Relaxed surfaces of YCu6Au3Pt3 (Imm2)

Miller indices refer to the conventional cell with roughly a = 5.0 Å, b = 8.6 Å, c = 8.9 Å. A slab's termination, or an adsorbate's site, needn't be the most stable one. Unless it was free, the lattice is the bulk crystal's, which may come from another functional.

A (001) slab with O added as an adsorbate (Au6Cu12OPt6Y2), relaxed in RPBE with the first 13 atoms held:
27
Lattice="5.1344 0 0 0 8.8489 0 0 0 22.9297" pbc="T T F"
Au 0 3.005 6.421
Au 0 5.844 6.421
Pt 2.567 1.61 6.459
Pt 2.567 7.239 6.459
Y 0 0 6.663
Au 2.567 4.424 7.454
Cu 2.567 0 8.465
Cu 1.272 2.193 8.67
Cu 3.862 2.193 8.67
Cu 1.272 6.656 8.67
Cu 3.862 6.656 8.67
Cu 0 4.424 8.915
Pt 0 0 9.508
Au 2.567 1.372 10.921
Pt 0 2.665 10.9
Au 2.567 7.44 10.889
Y 2.567 4.425 10.956
Pt 0 6.237 10.957
Au 0 0.097 12.399
Cu 0 4.479 12.914
Cu 1.291 2.314 13.185
Cu 3.843 2.314 13.185
Cu 1.245 6.68 13.267
Cu 3.889 6.68 13.267
Cu 2.567 0.153 13.368
Pt 2.567 4.43 13.682
O 2.567 7.43 14.416
